Relaxed point defects in Ba2YSbO6 (Fm-3m)

Each is one defect in a periodic cell, named by the atoms that it adds and removes. Nearby atoms may have rearranged, and its site needn't be the most stable one. Unless it was free, the lattice is the bulk crystal's, which may come from another functional.

Ba in place of one O atom (Ba13O35Sb6Y6, charge +2), loosely relaxed in r2SCAN:
60
Lattice="8.4341 4.217 -4.217 4.217 -8.4341 -4.217 -4.217 -4.217 -8.4341" pbc="T T T"
Ba 6.272 -6.209 -14.695
O 6.493 -8.37 -12.85
O 8.444 -6.419 -12.751
O 4.372 -6.142 -12.724
O 2.037 -8.379 -12.601
Y 4.243 -8.34 -12.633
Sb 4.155 -4.191 -12.632
O 3.778 -2.208 -12.56
O 6.188 -4.025 -12.509
O -0.047 -8.465 -10.711
Ba 6.322 -6.311 -10.557
O 4.121 -4.254 -10.638
Ba 2.165 -10.469 -10.506
Ba 2.051 -6.297 -10.548
O 0.188 -4.108 -10.55
Ba 2.077 -2.085 -10.488
O 4.496 -0.066 -10.518
O 4.214 -8.273 -10.39
O 8.388 -4.121 -10.368
Ba 6.303 -2.272 -9.853
O 0.147 -6.271 -8.583
O 8.568 -6.186 -8.513
Ba -2.291 -5.736 -8.477
Sb 0.051 -3.984 -8.456
Sb 4.234 0.041 -8.48
Y 0.015 -8.431 -8.417
Sb 4.234 -8.429 -8.412
O 6.392 -4.391 -8.389
Y 4.146 -4.289 -8.402
Sb 8.378 -4.243 -8.37
Y 12.284 -4.07 -8.432
O 10.301 -3.953 -8.358
O 4.198 -1.983 -8.385
Y 8.406 -0.027 -8.437
O 2.257 -8.538 -8.316
O 1.989 -4.148 -8.325
O 6.212 0.022 -8.306
O 4.151 -6.472 -8.245
O 8.262 -2.243 -8.208
O 0.268 -2.021 -8.239
O 4.117 0.073 -6.502
O 4.43 -8.632 -6.357
Ba 6.341 -6.318 -6.371
Ba 1.949 -6.25 -6.413
O -0.149 -4.455 -6.369
O 8.352 -4.338 -6.408
Ba 2.191 -2.008 -6.429
Ba 6.325 2.064 -6.364
O 4.307 -4.244 -6.226
Ba 6.29 -2.142 -6.225
O 8.59 0.174 -6.184
O 0.06 -1.998 -4.373
O 6.434 -0.198 -4.364
O 4.43 -6.252 -4.267
O 2.264 -4.372 -4.334
Sb 4.29 -4.281 -4.27
O 4.237 -2.254 -4.329
O 2.016 0.055 -4.262
Y 4.269 0.062 -4.281
Ba 2.192 -2.252 -2.875

Ba in place of one O atom (Ba13O35Sb6Y6, charge +4), loosely relaxed in r2SCAN:
60
Lattice="8.4341 4.217 -4.217 4.217 -8.4341 -4.217 -4.217 -4.217 -8.4341" pbc="T T T"
Ba 6.246 -6.245 -14.699
O 6.477 -8.51 -12.715
O 8.331 -6.413 -12.724
O 4.424 -6.142 -12.654
O 6.202 -3.78 -12.695
Y 4.251 -8.398 -12.65
O 2.04 -8.335 -12.629
Sb 4.199 -4.166 -12.636
O 3.914 -2.17 -12.628
O -0.036 -8.418 -10.703
Ba 2.194 -6.401 -10.59
O 4.278 -4.199 -10.641
Ba 2.102 -10.437 -10.466
Ba 6.341 -6.358 -10.545
Ba 2.189 -2.04 -10.537
O 4.344 -0.085 -10.493
O 4.2 -8.373 -10.414
O 8.338 -4.222 -10.392
O -0.342 -4.262 -10.259
Ba 6.252 -2.338 -9.945
O 0.306 -6.127 -8.46
Ba -2.203 -5.468 -8.5
O 10.298 -3.963 -8.482
Y 8.36 -0.052 -8.489
Sb 4.239 -8.457 -8.418
Y 0.01 -8.423 -8.419
O 8.589 -6.214 -8.369
Y 4.282 -4.307 -8.385
Sb 8.391 -4.249 -8.384
Sb 0.341 -4.108 -8.434
Y 12.264 -4.057 -8.426
O 2.178 -3.95 -8.395
O -0.102 -2.23 -8.402
O 8.267 -2.24 -8.353
Sb 4.232 0.032 -8.446
O 6.202 0.091 -8.408
O 2.246 -8.536 -8.328
O 4.138 -6.485 -8.34
O 6.441 -4.397 -8.342
O 4.293 -1.978 -8.32
O -0.426 -4.323 -6.642
O 4.394 -8.555 -6.368
Ba 2.107 -6.345 -6.372
Ba 6.342 -6.273 -6.358
O 8.469 -4.227 -6.415
Ba 2.253 -1.962 -6.383
O 4.207 0.083 -6.433
Ba 6.306 2.063 -6.354
O 4.278 -4.285 -6.216
Ba 6.328 -2.081 -6.219
O 8.433 0.04 -6.224
O 2.233 -4.4 -4.365
O 0.046 -2.03 -4.357
Sb 4.285 -4.263 -4.265
O 4.186 -2.243 -4.314
O 2.015 0.018 -4.268
O 4.441 -6.244 -4.222
Y 4.245 0.034 -4.21
O 6.442 -0.146 -4.134
Ba 2.099 -2.369 -2.803

Ba in place of one O atom (Ba13O35Sb6Y6, charge -2), loosely relaxed in r2SCAN:
60
Lattice="8.4341 4.217 -4.217 4.217 -8.4341 -4.217 -4.217 -4.217 -8.4341" pbc="T T T"
Ba 6.222 -6.197 -14.673
O 4.145 -6.156 -12.741
Sb 4.112 -4.187 -12.659
Y 4.122 -8.349 -12.609
O 8.32 -6.32 -12.582
O 3.808 -2.211 -12.643
O 1.912 -8.38 -12.512
O 6.253 -8.315 -12.536
O 6.101 -4.319 -12.453
O 5.346 -0.184 -11.15
O -0.314 -8.27 -10.697
O 4.007 -4.153 -10.656
Ba 2.173 -10.574 -10.557
Ba 2.065 -6.323 -10.581
O 0.392 -4.045 -10.59
Ba 6.256 -6.335 -10.548
Ba 2.09 -2.034 -10.488
O 4.176 -8.29 -10.402
O 8.402 -4.027 -10.37
Ba 6.209 -2.128 -9.715
O 2.047 -8.694 -8.687
O 0.511 -6.279 -8.569
Y -0.024 -8.415 -8.455
O 3.898 -6.375 -8.508
O 8.601 -6.167 -8.529
Sb 0.088 -4.076 -8.493
Y 12.461 -4.1 -8.47
Y 8.411 -0.041 -8.459
Sb 4.12 0.083 -8.486
Sb 4.057 -8.403 -8.412
Ba -2.026 -6.017 -8.421
O 6.407 -4.424 -8.401
Y 4.136 -4.278 -8.374
Sb 8.399 -4.227 -8.379
O 10.337 -4.024 -8.321
O 0.068 -2.048 -8.303
O 2.007 -3.962 -8.242
O 6.274 0.044 -8.157
O 8.278 -2.261 -8.133
O 4.229 -2.131 -8.09
Ba 2.084 -1.909 -6.454
O 4.118 0.139 -6.491
Ba 6.39 -6.336 -6.359
Ba 1.974 -6.245 -6.387
O -0.108 -4.632 -6.355
O 8.359 -4.343 -6.399
Ba 6.247 2.045 -6.43
O 4.34 -4.457 -6.178
Ba 6.221 -2.139 -6.226
O 8.668 0.189 -6.194
O 0.067 -2.14 -4.597
O 6.403 -0.122 -4.504
O 2.204 -4.344 -4.411
O 4.155 -2.232 -4.417
Y 4.242 0.083 -4.303
O 2.067 0.193 -4.343
Sb 4.173 -4.253 -4.231
O 4.229 -6.199 -4.025
Ba 2.022 -2.062 -2.966
O 1.249 -0.126 -1.497

Ba in place of one O atom (Ba13O35Sb6Y6, charge +3, atomic moments summing to 0.8 μB), loosely relaxed in r2SCAN:
60
Lattice="8.4341 4.217 -4.217 4.217 -8.4341 -4.217 -4.217 -4.217 -8.4341" pbc="T T T"
Ba 6.255 -6.225 -14.695
O 6.482 -8.448 -12.768
O 8.377 -6.414 -12.756
O 4.405 -6.137 -12.666
Y 4.242 -8.356 -12.639
O 2.04 -8.337 -12.635
Sb 4.172 -4.174 -12.63
O 6.189 -3.893 -12.638
O 3.829 -2.188 -12.605
O -0.018 -8.42 -10.708
Ba 2.116 -6.35 -10.56
O 4.224 -4.203 -10.635
Ba 2.141 -10.448 -10.476
Ba 6.328 -6.328 -10.549
Ba 2.122 -2.076 -10.51
O 4.406 -0.093 -10.509
O 4.189 -8.338 -10.401
O -0.081 -4.21 -10.443
O 8.343 -4.183 -10.383
Ba 6.274 -2.304 -9.901
O 0.199 -6.204 -8.503
Ba -2.259 -5.598 -8.493
Sb 4.231 0.037 -8.467
Y 8.389 -0.039 -8.45
Y 0.008 -8.421 -8.422
Sb 4.237 -8.442 -8.413
O 8.595 -6.198 -8.429
O 6.415 -4.401 -8.355
Y 4.217 -4.296 -8.389
Sb 8.382 -4.244 -8.378
Sb 0.194 -4.067 -8.434
O 2.081 -4.097 -8.386
Y 12.263 -4.056 -8.433
O 10.292 -3.926 -8.447
O 6.206 0.067 -8.377
O 2.251 -8.541 -8.305
O 4.142 -6.48 -8.305
O 8.246 -2.241 -8.281
O 0.115 -2.108 -8.333
O 4.246 -1.983 -8.337
O -0.199 -4.377 -6.456
O 4.177 0.095 -6.474
O 4.437 -8.585 -6.359
Ba 2.016 -6.284 -6.395
Ba 6.355 -6.298 -6.362
O 8.428 -4.268 -6.412
Ba 2.198 -1.978 -6.424
Ba 6.309 2.068 -6.359
O 4.276 -4.305 -6.219
Ba 6.309 -2.098 -6.219
O 8.469 0.082 -6.2
O 4.193 -2.254 -4.36
O 2.255 -4.412 -4.32
Sb 4.292 -4.276 -4.268
O 0.057 -2.013 -4.348
O 2.014 0.039 -4.29
Y 4.253 0.047 -4.254
O 4.472 -6.253 -4.216
O 6.431 -0.187 -4.203
Ba 2.165 -2.304 -2.853

Ba in place of one O atom (Ba13O35Sb6Y6, charge +1, atomic moments summing to 0.9 μB), loosely relaxed in r2SCAN:
60
Lattice="8.4341 4.217 -4.217 4.217 -8.4341 -4.217 -4.217 -4.217 -8.4341" pbc="T T T"
Ba 6.282 -6.209 -14.669
O 6.391 -8.318 -12.772
O 8.439 -6.352 -12.669
O 4.314 -6.152 -12.711
Sb 4.146 -4.196 -12.65
Y 4.205 -8.36 -12.63
O 3.759 -2.228 -12.643
O 2.003 -8.422 -12.545
O 6.179 -4.068 -12.446
O 4.87 -0.089 -10.931
O -0.106 -8.476 -10.711
O 4.053 -4.226 -10.652
Ba 2.064 -6.309 -10.569
Ba 6.317 -6.304 -10.571
O 0.33 -4.051 -10.564
Ba 2.128 -10.527 -10.526
Ba 2.128 -2.031 -10.478
O 4.237 -8.269 -10.4
O 8.479 -4.081 -10.345
Ba 6.29 -2.204 -9.773
O 0.189 -6.261 -8.635
Y 12.27 -4.059 -8.552
O 8.572 -6.182 -8.513
Sb 0.047 -4.017 -8.516
O 2.255 -8.528 -8.359
Y 0.019 -8.403 -8.417
Sb 4.23 -8.434 -8.438
Ba -2.286 -5.75 -8.379
O 6.392 -4.413 -8.441
Y 4.132 -4.301 -8.405
Sb 8.376 -4.243 -8.356
Y 8.424 -0.016 -8.442
Sb 4.212 0.053 -8.426
O 4.14 -6.482 -8.257
O 1.976 -4.169 -8.264
O 4.186 -2.091 -8.27
O 0.241 -2.048 -8.252
O 10.299 -4.022 -8.152
O 8.308 -2.245 -8.191
O 6.279 0.016 -8.156
O 4.067 0.094 -6.461
O 4.41 -8.644 -6.419
Ba 6.319 -6.306 -6.388
Ba 1.941 -6.231 -6.419
O -0.203 -4.479 -6.377
O 8.24 -4.348 -6.394
Ba 2.167 -2.011 -6.425
Ba 6.308 2.061 -6.387
O 4.346 -4.254 -6.224
Ba 6.285 -2.154 -6.225
O 8.674 0.155 -6.188
O 2.253 -4.305 -4.384
O 0.069 -1.998 -4.389
O 6.43 -0.195 -4.439
O 4.319 -6.226 -4.317
Sb 4.264 -4.264 -4.27
O 4.241 -2.243 -4.312
Y 4.278 0.074 -4.273
O 2.021 0.06 -4.234
Ba 2.199 -2.235 -2.835

Y in place of one O atom (Ba12O35Sb6Y7, charge +1), loosely relaxed in r2SCAN:
60
Lattice="8.4341 4.217 -4.217 4.217 -8.4341 -4.217 -4.217 -4.217 -8.4341" pbc="T T T"
Ba 6.289 -6.311 -14.789
O 6.454 -8.29 -12.816
Y 4.238 -8.335 -12.651
O 4.316 -6.105 -12.705
O 8.49 -6.433 -12.621
Sb 4.262 -4.128 -12.639
O 4.379 -2.124 -12.596
O 1.997 -8.4 -12.545
O 6.251 -3.989 -12.439
O -0.171 -8.694 -10.744
Ba 2.087 -10.525 -10.575
Ba 2.126 -6.298 -10.591
O 4.103 -4.202 -10.632
O 0.419 -3.801 -10.587
Ba 2.241 -1.951 -10.587
Ba 6.34 -6.296 -10.538
O 4.337 -8.262 -10.437
O 8.485 -4.089 -10.393
O 4.424 0.006 -10.433
Ba 6.151 -2.348 -9.722
O -0.023 -6.41 -9.132
Sb 0.092 -3.916 -8.67
O 2.21 -8.432 -8.601
O 8.496 -6.207 -8.614
Y 0.021 -8.475 -8.495
Sb 4.186 -8.429 -8.482
Y 8.367 -0.05 -8.469
O 6.428 -4.409 -8.381
Y 4.115 -4.292 -8.368
Sb 8.438 -4.269 -8.389
O 4.05 -1.971 -8.354
Sb 4.192 0.041 -8.416
O 4.158 -6.448 -8.33
O 10.407 -4.175 -8.324
O 1.998 -4.228 -8.214
O 8.35 -2.287 -8.173
O 0.222 -2.027 -8.212
O 6.161 -0.07 -8.155
Y -1.702 -5.798 -8.024
O 4.03 -8.556 -6.512
Ba 1.979 -6.322 -6.368
Ba 6.28 -6.285 -6.398
O 8.373 -4.383 -6.411
O 4.038 0.018 -6.437
Ba 6.305 2.107 -6.367
O -0.594 -4.793 -6.28
Ba 2.161 -2.015 -6.332
O 4.354 -4.102 -6.211
Ba 6.335 -2.082 -6.164
O 8.608 0.105 -6.205
O 4.254 -6.203 -4.421
O 2.193 -4.244 -4.44
O -0.032 -2.013 -4.415
O 6.504 0.078 -4.387
Y 4.11 -8.337 -4.332
Sb 4.213 -4.229 -4.254
Y 4.245 0.055 -4.247
O 4.214 -2.217 -4.146
O 1.978 0.016 -4.125
Ba 2.01 -2.213 -2.524

Y in place of one O atom (Ba12O35Sb6Y7, charge +3), loosely relaxed in r2SCAN:
60
Lattice="8.4341 4.217 -4.217 4.217 -8.4341 -4.217 -4.217 -4.217 -8.4341" pbc="T T T"
Ba 6.279 -6.293 -14.764
O 2.006 -8.38 -12.669
Y 4.22 -8.364 -12.671
O 6.403 -8.277 -12.723
O 4.23 -6.102 -12.747
O 6.314 -4.16 -12.669
Sb 4.295 -4.124 -12.653
O 8.47 -6.455 -12.527
O 4.655 -2.1 -12.52
O -0.017 -8.671 -10.738
Ba 2.14 -10.522 -10.559
Ba 2.163 -6.31 -10.631
Ba 6.301 -6.271 -10.556
O 4.226 -4.193 -10.648
O 0.183 -3.771 -10.579
Ba 2.151 -1.994 -10.579
O 8.225 -3.8 -10.502
O 4.225 -8.277 -10.431
O 4.312 0.051 -10.408
Ba 6.018 -2.2 -9.554
O 0.121 -6.376 -8.995
O 8.447 -6.126 -8.778
Sb -0.071 -3.989 -8.652
Y 0.146 -8.605 -8.56
Sb 4.242 -8.436 -8.455
Sb 8.398 -4.203 -8.456
O 10.403 -4.168 -8.543
Y 12.522 -4.151 -8.473
Y 8.399 -0.033 -8.471
O 2.273 -8.525 -8.417
Y 4.028 -4.305 -8.376
O 3.918 -1.97 -8.354
Sb 4.132 0.051 -8.387
O 4.136 -6.456 -8.32
O 6.378 -4.328 -8.31
O 1.841 -4.23 -8.335
O 8.351 -2.241 -8.16
O 0.041 -2.108 -8.163
O 6.152 -0.016 -8.245
Y -1.524 -6.253 -7.833
O 8.48 -4.398 -6.475
O 4.296 -8.583 -6.449
Ba 2.034 -6.317 -6.36
Ba 6.281 -6.227 -6.434
O -0.448 -4.807 -6.443
O 4.119 -0.055 -6.429
Ba 6.366 2.076 -6.377
Ba 2.132 -2.024 -6.325
O 4.219 -4.13 -6.225
O 8.524 0.193 -6.213
Ba 6.311 -2.066 -6.124
O 4.34 -6.24 -4.389
O 0.037 -2.021 -4.398
O 2.215 -4.268 -4.31
Sb 4.236 -4.242 -4.262
Y 4.245 0.097 -4.274
O 6.534 0.217 -4.273
O 2.012 0.039 -4.22
O 4.238 -2.212 -4.139
Ba 2.073 -2.17 -2.503

Y in place of one O atom (Ba12O35Sb6Y7, charge +5), loosely relaxed in r2SCAN:
60
Lattice="8.4341 4.217 -4.217 4.217 -8.4341 -4.217 -4.217 -4.217 -8.4341" pbc="T T T"
Ba 6.306 -6.27 -14.729
Y 4.259 -8.367 -12.659
O 6.479 -8.426 -12.66
O 8.414 -6.423 -12.682
O 4.399 -6.11 -12.665
O 6.29 -3.822 -12.689
O 2.029 -8.356 -12.643
Sb 4.239 -4.153 -12.625
O 4.318 -2.109 -12.602
O -0.059 -8.411 -10.698
Ba 2.213 -6.411 -10.571
O 4.323 -4.179 -10.646
Ba 2.068 -10.411 -10.494
Ba 6.347 -6.334 -10.524
Ba 2.229 -1.969 -10.543
O 4.289 -0.032 -10.454
O 4.197 -8.347 -10.439
O 8.392 -4.265 -10.379
O -0.933 -4.401 -9.954
Ba 6.209 -2.297 -9.923
Sb 4.244 -8.444 -8.455
Y -1.954 -5.874 -8.474
O 2.084 -4.147 -8.504
O 10.407 -4.149 -8.462
Y 0.082 -8.485 -8.41
O 2.264 -8.488 -8.381
O 4.2 -6.466 -8.365
O 0.229 -6.184 -8.406
Y 4.253 -4.287 -8.381
Sb 8.437 -4.241 -8.385
Sb 0.225 -4.097 -8.433
Y 12.432 -4.077 -8.44
O 0.084 -2.197 -8.43
O 8.396 -2.229 -8.438
Y 8.353 -0.052 -8.423
Sb 4.23 0.039 -8.43
O 6.205 0.017 -8.376
O 8.508 -6.22 -8.294
O 6.453 -4.287 -8.308
O 4.218 -1.977 -8.341
O -0.963 -4.383 -6.926
O 4.332 -8.547 -6.427
Ba 6.31 -6.223 -6.368
O 8.513 -4.158 -6.421
Ba 2.25 -1.959 -6.401
O 4.236 0.068 -6.416
Ba 2.16 -6.403 -6.337
Ba 6.332 2.103 -6.335
O 4.254 -4.202 -6.218
Ba 6.343 -2.097 -6.21
O 8.45 0.086 -6.206
O 2.204 -4.307 -4.404
O 0.016 -2.037 -4.417
O 4.352 -6.201 -4.254
Sb 4.258 -4.218 -4.257
O 2.02 -0.012 -4.304
Y 4.239 0.05 -4.266
O 4.22 -2.195 -4.243
O 6.476 0.051 -4.108
Ba 2.016 -2.3 -2.801

Y in place of one O atom (Ba12O35Sb6Y7, charge -1), loosely relaxed in r2SCAN:
60
Lattice="8.4341 4.217 -4.217 4.217 -8.4341 -4.217 -4.217 -4.217 -8.4341" pbc="T T T"
Ba 6.32 -6.309 -14.753
O 1.978 -8.286 -12.708
O 4.199 -6.159 -12.74
Y 8.463 -4.276 -12.664
Sb 4.225 -4.199 -12.664
Y 4.186 -8.354 -12.646
O 6.403 -8.422 -12.557
O 8.373 -6.457 -12.598
O 6.198 -4.307 -12.646
O 4.376 -2.205 -12.59
O 0.042 -8.491 -10.682
O 4.208 -4.223 -10.654
O 0.24 -4.03 -10.576
Ba 2.117 -10.576 -10.543
Ba 2.043 -6.265 -10.542
Ba 6.309 -6.288 -10.533
Ba 2.067 -2.075 -10.541
O 4.181 -8.324 -10.443
O 8.331 -4.184 -10.397
O 4.078 0.014 -10.371
Ba 6.094 -2.178 -9.993
O 2.219 -8.693 -8.458
Sb 4.148 -8.408 -8.475
O 0.549 -6.442 -8.451
O 8.442 -6.19 -8.496
O 10.394 -4.175 -8.473
O 2.016 -3.966 -8.472
Y 8.425 -0.018 -8.457
O 4.028 -6.436 -8.415
Y -1.718 -6.11 -8.419
Y 4.132 -4.264 -8.385
Sb 8.406 -4.222 -8.416
Sb -0.01 -4.046 -8.43
O 8.317 -2.226 -8.37
O -0.04 -2.058 -8.431
Sb 4.165 0.031 -8.396
O 6.181 0.059 -8.436
O 6.403 -4.296 -8.307
O 4.196 -1.978 -8.325
O 4.119 -8.468 -6.491
O 8.475 -4.217 -6.436
Ba 2.086 -2.073 -6.392
O 4.248 0.023 -6.432
Ba 6.343 -6.353 -6.335
Ba 2.051 -6.31 -6.323
O 0.318 -4.053 -6.317
Ba 6.296 -2.093 -6.256
Ba 6.303 2.128 -6.335
O 4.168 -4.228 -6.195
O 8.449 0.123 -6.22
O 0.073 -1.979 -4.337
O 6.469 0.07 -4.296
Y 4.202 -8.385 -4.224
O 4.403 -6.222 -4.238
O 2.25 -4.418 -4.155
Sb 4.224 -4.239 -4.218
O 4.11 -2.221 -4.246
O 1.945 0.145 -4.248
Y 4.223 0.051 -4.235
Ba 1.934 -2.07 -2.656

Y in place of one O atom (Ba12O35Sb6Y7, charge +2, atomic moments summing to 0.7 μB), loosely relaxed in r2SCAN:
60
Lattice="8.4341 4.217 -4.217 4.217 -8.4341 -4.217 -4.217 -4.217 -8.4341" pbc="T T T"
Ba 6.287 -6.296 -14.78
O 6.45 -8.295 -12.788
Y 4.243 -8.34 -12.657
O 4.315 -6.104 -12.729
O 2.006 -8.398 -12.595
O 8.483 -6.435 -12.605
Sb 4.265 -4.131 -12.643
O 6.266 -3.976 -12.521
O 4.401 -2.122 -12.545
O -0.11 -8.669 -10.732
Ba 2.106 -10.499 -10.553
Ba 2.133 -6.314 -10.598
O 4.155 -4.225 -10.632
O 0.322 -3.749 -10.589
Ba 2.229 -1.965 -10.598
Ba 6.333 -6.295 -10.54
O 4.286 -8.242 -10.431
O 8.401 -4.027 -10.406
O 4.398 0.025 -10.442
Ba 6.117 -2.34 -9.693
O 0.017 -6.373 -9.04
O 8.477 -6.189 -8.663
Sb 0.063 -3.91 -8.668
Y 0.045 -8.498 -8.491
O 2.226 -8.466 -8.522
Sb 4.205 -8.435 -8.47
Y 8.37 -0.057 -8.487
Y 4.086 -4.304 -8.363
Sb 8.422 -4.258 -8.401
O 10.402 -4.172 -8.394
O 4.028 -1.976 -8.368
Sb 4.186 0.041 -8.42
O 4.15 -6.456 -8.295
O 6.403 -4.386 -8.329
O 1.934 -4.24 -8.264
O 8.344 -2.28 -8.167
O 6.166 -0.065 -8.22
O 0.177 -2.044 -8.148
Y -1.714 -5.853 -8.018
O 4.147 -8.595 -6.487
Ba 1.973 -6.331 -6.368
Ba 6.286 -6.268 -6.414
O -0.537 -4.83 -6.366
O 8.423 -4.406 -6.425
O 4.09 -0.004 -6.443
Ba 6.325 2.092 -6.373
Ba 2.172 -2.01 -6.327
O 4.292 -4.099 -6.212
Ba 6.327 -2.075 -6.157
O 8.567 0.14 -6.214
O 4.291 -6.215 -4.412
O 2.2 -4.258 -4.384
O -0.007 -2.022 -4.424
Y 4.079 -8.343 -4.303
Sb 4.227 -4.233 -4.253
Y 4.252 0.064 -4.26
O 6.509 0.098 -4.336
O 1.993 0.015 -4.166
O 4.225 -2.217 -4.135
Ba 2.03 -2.225 -2.551

Y in place of one O atom (Ba12O35Sb6Y7, charge +4, atomic moments summing to 0.7 μB), loosely relaxed in r2SCAN:
60
Lattice="8.4341 4.217 -4.217 4.217 -8.4341 -4.217 -4.217 -4.217 -8.4341" pbc="T T T"
Y 8.371 -8.317 -16.753
Ba 6.358 -6.282 -14.674
O 2.03 -8.391 -12.652
O 4.31 -6.124 -12.653
O 6.282 -4.018 -12.67
Y 4.255 -8.348 -12.624
O 8.48 -6.412 -12.647
Sb 4.254 -4.173 -12.579
O 6.48 -8.387 -12.469
Y 8.532 -4.278 -12.529
O 4.369 -2.15 -12.525
O -0.039 -8.268 -10.654
O 4.364 -4.212 -10.606
Ba 2.065 -10.408 -10.481
Ba 2.161 -6.322 -10.529
Ba 6.357 -6.323 -10.488
Ba 2.193 -2.005 -10.499
O 4.102 -8.333 -10.417
O 4.066 0.023 -10.356
O 8.38 -4.35 -10.336
O -0.407 -4.601 -10.151
Ba 6.256 -2.243 -10.088
Y -1.928 -6.054 -8.866
O 2.052 -4.221 -8.579
Sb 4.242 -8.417 -8.452
O 10.454 -4.206 -8.492
O 0.061 -2.153 -8.548
O 8.445 -2.213 -8.479
O 6.238 0.008 -8.534
Y 4.258 -4.269 -8.371
Sb 8.473 -4.229 -8.358
Sb 4.246 0.046 -8.387
O 2.272 -8.418 -8.268
O 4.267 -6.459 -8.326
O 6.481 -4.219 -8.265
Sb 0.13 -4.086 -8.288
O 4.24 -1.969 -8.336
Y 8.373 -0.064 -8.307
O 8.477 -6.217 -8.217
O -0.011 -6.186 -7.93
O -1.968 -4.177 -7.892
Ba 2.256 -1.984 -6.476
O 4.482 -8.607 -6.42
O 8.581 -4.09 -6.397
O 4.387 0.078 -6.395
Ba 2.21 -6.384 -6.252
Ba 6.351 -6.296 -6.294
Ba 6.375 2.144 -6.254
O 4.251 -4.261 -6.201
Ba 6.339 -2.134 -6.236
O 8.44 0.124 -6.167
O 2.214 -4.31 -4.381
O 4.271 -2.2 -4.35
O -0.038 -2.027 -4.447
O 2.038 -0.006 -4.413
Sb 4.277 -4.219 -4.239
Y 4.299 0.065 -4.207
O 4.278 -6.179 -4.146
O 6.499 0.086 -4.053
Ba 2.066 -2.198 -3.086

Y in place of one O atom (Ba12O35Sb6Y7, charge -2, atomic moments summing to 0.8 μB), loosely relaxed in r2SCAN:
60
Lattice="8.4341 4.217 -4.217 4.217 -8.4341 -4.217 -4.217 -4.217 -8.4341" pbc="T T T"
Ba 6.328 -6.31 -14.744
O 4.199 -6.176 -12.773
O 1.984 -8.304 -12.745
Sb 4.199 -4.209 -12.664
Y 4.185 -8.37 -12.648
O 8.354 -6.44 -12.595
O 6.175 -4.309 -12.646
O 6.403 -8.427 -12.548
O 4.225 -2.227 -12.548
O 0.103 -8.54 -10.69
O 4.195 -4.278 -10.656
Ba 2.029 -6.258 -10.558
O 0.227 -3.968 -10.582
Ba 2.115 -10.576 -10.545
Ba 6.311 -6.271 -10.546
Ba 2.072 -2.076 -10.547
O 4.163 -8.289 -10.447
O 8.346 -4.202 -10.397
O 4.074 0.03 -10.366
Ba 6.097 -2.143 -10.041
O 2.221 -8.735 -8.45
Y 0.023 -8.443 -8.457
Sb 4.142 -8.406 -8.477
O 8.46 -6.189 -8.505
O 10.398 -4.153 -8.465
O 2.025 -3.926 -8.488
O 0.663 -6.444 -8.446
O 4.025 -6.433 -8.392
Y -1.749 -6.117 -8.424
Y 4.134 -4.254 -8.392
Sb 8.41 -4.218 -8.42
Sb -0.014 -4.086 -8.413
O 8.322 -2.22 -8.356
O -0.056 -2.076 -8.389
Sb 4.169 0.046 -8.394
O 6.187 0.09 -8.443
O 6.407 -4.307 -8.315
O 4.216 -1.961 -8.302
O 4.12 -8.485 -6.493
O 8.475 -4.236 -6.437
Ba 2.091 -2.071 -6.388
O 4.254 0.045 -6.43
Ba 6.352 -6.363 -6.328
Ba 2.049 -6.312 -6.305
O 0.372 -4.049 -6.302
Ba 6.292 -2.094 -6.273
Ba 6.293 2.14 -6.328
O 4.148 -4.22 -6.197
O 8.428 0.129 -6.218
O 0.09 -1.969 -4.381
O 4.407 -6.235 -4.263
O 6.441 0.006 -4.298
O 1.941 0.164 -4.262
Y 4.228 -8.413 -4.225
Y 0.003 -4.219 -4.236
Sb 4.231 -4.248 -4.22
O 4.134 -2.229 -4.236
Y 4.212 0.045 -4.231
O 2.261 -4.425 -4.114
Ba 1.92 -2.039 -2.623

Y in place of one Ba atom (Ba11O36Sb6Y7, charge +1), loosely relaxed in r2SCAN:
60
Lattice="8.4341 4.217 -4.217 4.217 -8.4341 -4.217 -4.217 -4.217 -8.4341" pbc="T T T"
Ba 6.35 -6.323 -14.754
O 6.493 -8.452 -12.872
O 8.522 -6.416 -12.805
Y 0.032 -12.629 -12.656
Y 4.201 -8.448 -12.654
O 1.997 -8.31 -12.568
O 4.283 -6.207 -12.636
Sb 4.216 -4.222 -12.64
O 4.165 -2.223 -12.634
O 6.214 -4.178 -12.53
O -0.158 -8.352 -10.675
Ba 2.103 -6.348 -10.583
O 4.085 -4.215 -10.649
Ba 2.068 -2.141 -10.555
Ba 6.321 -2.141 -10.562
O 4.42 -8.441 -10.457
Ba 6.304 -6.312 -10.543
O 0.171 -4.298 -10.418
O 8.588 -4.29 -10.435
O 4.605 0.14 -10.431
Y 2.113 -10.798 -9.989
O 2.206 -8.731 -8.8
O -2.001 -4.314 -8.696
O 6.435 -4.311 -8.572
O -0.051 -2.209 -8.564
Sb 4.19 -8.467 -8.487
O 4.042 -6.482 -8.475
O 8.353 -2.235 -8.522
O 4.342 -1.959 -8.458
Y -0.008 -8.401 -8.446
O 8.495 -6.225 -8.381
Sb -0.042 -4.182 -8.424
Y 4.197 -4.225 -8.428
Sb 8.433 -4.232 -8.44
Y 8.494 -0.058 -8.402
Sb 4.237 0.013 -8.449
O 0.074 -6.176 -8.277
O 10.435 -4.156 -8.293
O 6.254 0.224 -8.348
O 1.947 -4.124 -8.198
O 3.99 -8.472 -6.502
O 8.304 -4.159 -6.46
O 4.107 0.07 -6.479
O -0.419 -3.959 -6.433
Ba 2.145 -6.338 -6.305
Ba 6.33 -6.309 -6.31
Ba 2.105 -2.103 -6.321
Ba 6.324 -2.142 -6.302
O 4.345 -4.258 -6.22
O 8.554 -0.003 -6.204
Ba 6.328 2.1 -6.224
O 2.231 -4.296 -4.384
O 4.126 -2.225 -4.29
O -0.058 -2.041 -4.344
O 6.438 -0.065 -4.336
O 4.302 -6.202 -4.185
Sb 4.238 -4.219 -4.22
Y 4.201 -0.017 -4.212
O 1.955 0.016 -4.077
Ba 2.106 -2.11 -2.122
